Relaxed structures: P63/mmc Mg(10-10) on Pm-3m TiTc(100)

3 cells of Mg(10-10) on 5 of TiTc(100), with [1-210] along [010]; the film is strained by −1.7% and −1.7% in the plane and +1.1% along its normal. The learned potential PET-MAD placed the film on the substrate, for up to three pairs of terminations. DFT then relaxed up to 6 Å on each side of the interface, with the rest of the substrate held and the rest of the film rigid, and the same atoms of each slab alone.

The interface (Mg30Tc20Ti20), relaxed in r2SCAN+rVV10:
70
Lattice="3.088 0 0 0 15.4402 0 0 0 38.4" pbc="T T F"
Ti 0.009 3.086 7.113
Ti 0.009 6.174 7.113
Ti 0.009 9.262 7.113
Ti 0.009 12.35 7.113
Ti 0.009 15.438 7.113
Tc 1.55 1.543 8.399
Tc 1.55 4.631 8.399
Tc 1.55 7.719 8.399
Tc 1.55 10.807 8.399
Tc 1.55 13.895 8.399
Ti 0.004 0.001 10.036
Ti 0.004 3.089 10.036
Ti 0.004 6.177 10.036
Ti 0.004 9.265 10.036
Ti 0.004 12.353 10.036
Tc 1.547 1.544 11.528
Tc 1.547 4.632 11.528
Tc 1.547 7.72 11.528
Tc 1.547 10.808 11.528
Tc 1.547 13.896 11.528
Ti 0.003 6.184 13.025
Ti 0.003 15.432 13.025
Ti 0.003 3.088 13.089
Ti 0.003 9.279 13.123
Ti 0.003 12.337 13.124
Tc 1.548 1.575 14.62
Tc 1.548 4.603 14.62
Tc 1.548 7.736 14.626
Tc 1.548 13.883 14.627
Tc 1.548 10.809 14.697
Ti 0.005 0.014 15.935
Ti 0.005 6.165 15.935
Ti 0.006 3.09 16.204
Ti 0.005 9.262 16.255
Ti 0.004 12.358 16.257
Tc 1.55 1.27 17.737
Tc 1.55 4.911 17.737
Tc 1.549 7.232 17.734
Tc 1.549 10.812 17.739
Tc 1.549 14.39 17.735
Mg 0.006 8.941 19.226
Mg 0.006 12.682 19.227
Mg 0.007 3.091 19.27
Mg 0.006 0.193 19.965
Mg 0.006 5.989 19.964
Mg 1.55 10.812 20.754
Mg 1.553 3.093 22.006
Mg 1.553 8.106 22.06
Mg 1.553 13.518 22.06
Mg 0.01 0.561 23.151
Mg 0.01 5.624 23.151
Mg 0.008 10.813 23.272
Mg 0.01 3.093 24.97
Mg 0.01 8.239 24.97
Mg 0.01 13.386 24.97
Mg 1.554 0.519 25.911
Mg 1.554 5.666 25.911
Mg 1.554 10.813 25.911
Mg 1.552 3.093 27.745
Mg 1.552 8.24 27.745
Mg 1.552 13.387 27.745
Mg 0.007 0.518 28.652
Mg 0.007 5.665 28.652
Mg 0.007 10.812 28.652
Mg 0.004 3.091 30.546
Mg 0.004 8.238 30.546
Mg 0.004 13.385 30.546
Mg 1.549 0.518 31.378
Mg 1.549 5.665 31.378
Mg 1.549 10.812 31.378

The strained slab of P63/mmc Mg(10-10) alone (Mg30), relaxed in r2SCAN+rVV10:
30
Lattice="3.088 0 0 0 15.4402 0 0 0 25.6" pbc="T T F"
Mg 0.018 3.095 6.863
Mg 0.018 8.242 6.863
Mg 0.018 13.388 6.863
Mg 1.562 0.521 7.693
Mg 1.562 5.668 7.693
Mg 1.562 10.814 7.693
Mg 1.563 3.094 9.587
Mg 1.563 8.24 9.587
Mg 1.563 13.387 9.587
Mg 0.019 0.521 10.495
Mg 0.019 5.667 10.495
Mg 0.019 10.814 10.495
Mg 0.019 3.094 12.329
Mg 0.019 8.241 12.329
Mg 0.019 13.388 12.329
Mg 1.563 0.521 13.27
Mg 1.563 5.668 13.27
Mg 1.563 10.814 13.27
Mg 1.56 3.095 15.104
Mg 1.56 8.242 15.104
Mg 1.56 13.388 15.104
Mg 0.016 0.52 16.011
Mg 0.016 5.666 16.011
Mg 0.016 10.813 16.011
Mg 0.013 3.093 17.905
Mg 0.013 8.239 17.905
Mg 0.013 13.386 17.905
Mg 1.557 0.519 18.737
Mg 1.557 5.666 18.737
Mg 1.557 10.813 18.737
